Relaxed structures from a DFT study of P on Ga's site in GaP (F-43m)

They can include metastable forms, forms that only their symmetry keeps from distorting, and reference structures, such as a clean host or a free molecule. Many lattices were held, and may come from another functional. Learned potentials proposed many of the starting structures, and made any amorphous part.

A supercell with the defect (107 Ga and 109 P atoms, charge +2), relaxed in r2SCAN:
216
Lattice="0 0 16.3558 0 16.3559 0 -16.3559 0 0" pbc="T T T"
Ga -10.882 0 0
Ga -5.474 0 0
P -0.001 0.001 -0.001
Ga -8.178 2.729 0
Ga -5.443 5.443 0.005
Ga 0 5.474 0
Ga -13.627 8.178 0
Ga -8.178 8.178 0.001
Ga -2.729 8.178 0
Ga -10.914 10.913 0.005
Ga 0.001 10.882 0
Ga -8.178 13.627 0
Ga -2.733 2.733 0.057
Ga -13.623 13.623 0.059
P -15.059 1.294 1.296
P -1.294 15.059 1.296
P -9.536 1.364 1.364
P -4.11 1.365 1.364
P -12.292 4.063 1.363
P -6.817 4.09 1.362
P -1.365 4.11 1.364
P -14.991 6.819 1.364
P -9.548 6.807 1.36
P -4.09 6.817 1.362
P -12.265 9.539 1.362
P -6.807 9.548 1.36
P -1.364 9.537 1.364
P -14.989 12.244 1.366
P -9.539 12.265 1.362
P -4.063 12.292 1.363
P -12.244 14.989 1.366
P -6.819 14.991 1.364
Ga -8.178 0 2.729
Ga -2.732 0.058 2.731
Ga -10.903 2.723 2.722
Ga -5.467 2.74 2.74
Ga -0.058 2.732 2.731
Ga -13.633 5.452 2.723
Ga -8.18 5.454 2.727
Ga -2.74 5.468 2.74
Ga -10.901 8.175 2.727
Ga -5.454 8.18 2.727
Ga 0 8.177 2.729
Ga -13.616 10.887 2.741
Ga -8.175 10.901 2.727
Ga -2.723 10.903 2.722
Ga -16.297 13.622 2.733
Ga -10.887 13.615 2.741
Ga -5.453 13.633 2.723
Ga -13.622 16.296 2.733
P -12.292 1.364 4.063
P -6.817 1.362 4.09
P -1.365 1.364 4.11
P -14.992 4.063 4.063
P -9.545 4.086 4.086
P -4.092 4.093 4.092
P -12.27 6.81 4.086
P -6.816 6.816 4.088
P -1.362 6.816 4.09
P -14.994 9.538 4.091
P -9.539 9.539 4.088
P -4.086 9.545 4.086
P -12.263 12.262 4.094
P -6.81 12.27 4.086
P -1.364 12.292 4.064
P -14.99 14.99 4.111
P -9.539 14.994 4.091
P -4.064 14.992 4.064
Ga -5.442 0.004 5.442
Ga -0.004 5.442 5.442
Ga -16.351 10.913 5.442
Ga -10.914 16.351 5.443
Ga 0 0 5.473
Ga -13.633 2.723 5.453
Ga -8.18 2.727 5.454
Ga -2.74 2.739 5.467
Ga -10.904 5.452 5.452
Ga -5.457 5.457 5.457
Ga -13.629 8.175 5.455
Ga -8.178 8.178 5.454
Ga -2.727 8.181 5.454
Ga -10.898 10.898 5.458
Ga -5.452 10.904 5.452
Ga -13.616 13.615 5.469
Ga -8.175 13.629 5.454
Ga -2.723 13.633 5.453
P -14.992 1.364 6.819
P -9.549 1.361 6.807
P -4.09 1.362 6.816
P -12.27 4.086 6.81
P -6.816 4.088 6.816
P -1.362 4.09 6.816
P -14.996 6.807 6.808
P -9.542 6.814 6.814
P -4.088 6.817 6.816
P -12.268 9.539 6.817
P -6.814 9.542 6.814
P -1.36 9.548 6.807
P -14.994 12.265 6.817
P -9.539 12.268 6.817
P -4.086 12.27 6.81
P -12.265 14.994 6.817
P -6.807 14.996 6.807
P -1.364 14.991 6.819
Ga -13.627 0 8.178
Ga -8.178 -0.001 8.178
Ga -2.729 0 8.178
Ga -10.902 2.727 8.175
Ga -5.454 2.727 8.18
Ga 0 2.729 8.177
Ga -13.629 5.454 8.175
Ga -8.178 5.453 8.178
Ga -2.727 5.454 8.18
Ga -10.902 8.178 8.178
Ga -5.454 8.178 8.178
Ga 0.001 8.178 8.178
Ga -13.629 10.901 8.181
Ga -8.178 10.902 8.178
Ga -2.727 10.902 8.175
Ga -10.901 13.629 8.181
Ga -5.454 13.629 8.175
Ga 0 13.627 8.178
P -12.266 1.362 9.539
P -6.808 1.361 9.548
P -1.365 1.365 9.536
P -14.994 4.09 9.539
P -9.54 4.088 9.539
P -4.087 4.087 9.544
P -12.268 6.816 9.54
P -6.815 6.815 9.541
P -1.361 6.808 9.548
P -14.995 9.548 9.549
P -9.542 9.542 9.542
P -4.088 9.54 9.539
P -12.27 12.27 9.546
P -6.816 12.268 9.539
P -1.362 12.266 9.539
P -14.991 14.992 9.537
P -9.548 14.995 9.549
P -4.09 14.994 9.539
Ga -10.914 0.004 10.913
Ga 0 0 10.881
Ga -13.616 2.74 10.888
Ga -8.176 2.727 10.901
Ga -2.723 2.724 10.902
Ga -16.351 5.443 10.913
Ga -10.899 5.457 10.899
Ga -5.453 5.452 10.903
Ga -13.629 8.181 10.902
Ga -8.178 8.178 10.902
Ga -2.727 8.176 10.902
Ga -10.904 10.904 10.904
Ga -5.457 10.899 10.899
Ga -0.004 10.914 10.914
Ga -13.633 13.633 10.903
Ga -8.18 13.629 10.902
Ga -2.74 13.616 10.888
Ga -5.443 16.351 10.913
P -14.991 1.365 12.245
P -1.366 14.991 12.245
P -9.539 1.362 12.265
P -4.064 1.365 12.291
P -12.264 4.093 12.263
P -6.811 4.087 12.269
P -1.365 4.064 12.291
P -14.994 6.817 12.266
P -9.54 6.817 12.268
P -4.087 6.811 12.269
P -12.27 9.546 12.27
P -6.817 9.54 12.268
P -1.362 9.54 12.265
P -14.992 12.293 12.293
P -9.545 12.27 12.27
P -4.093 12.263 12.263
P -12.292 14.993 12.292
P -6.817 14.994 12.265
Ga -8.178 0 13.627
Ga -13.624 0.058 13.624
Ga -16.298 2.733 13.622
Ga -10.888 2.74 13.616
Ga -5.454 2.724 13.632
Ga -13.616 5.468 13.616
Ga -8.176 5.454 13.629
Ga -2.724 5.454 13.632
Ga -10.902 8.181 13.629
Ga -5.454 8.176 13.629
Ga 0 8.178 13.627
Ga -13.633 10.903 13.633
Ga -8.181 10.902 13.629
Ga -2.74 10.888 13.616
Ga -10.903 13.633 13.633
Ga -5.468 13.616 13.616
Ga -0.059 13.624 13.623
Ga -2.734 16.298 13.623
P -12.245 1.365 14.991
P -6.819 1.365 14.991
P -14.992 4.111 14.99
P -9.54 4.09 14.994
P -4.065 4.065 14.991
P -12.266 6.817 14.994
P -6.808 6.808 14.995
P -1.365 6.819 14.991
P -14.991 9.537 14.992
P -9.549 9.549 14.995
P -4.091 9.539 14.994
P -1.365 12.245 14.991
P -12.292 12.292 14.992
P -6.817 12.266 14.994
P -9.537 14.991 14.992
P -4.111 14.991 14.99
P -1.296 1.296 15.059
P -15.06 15.06 15.062
Ga -13.624 2.732 16.297
Ga -2.732 13.624 16.297
Ga -10.914 5.442 16.352
Ga -5.442 10.914 16.352
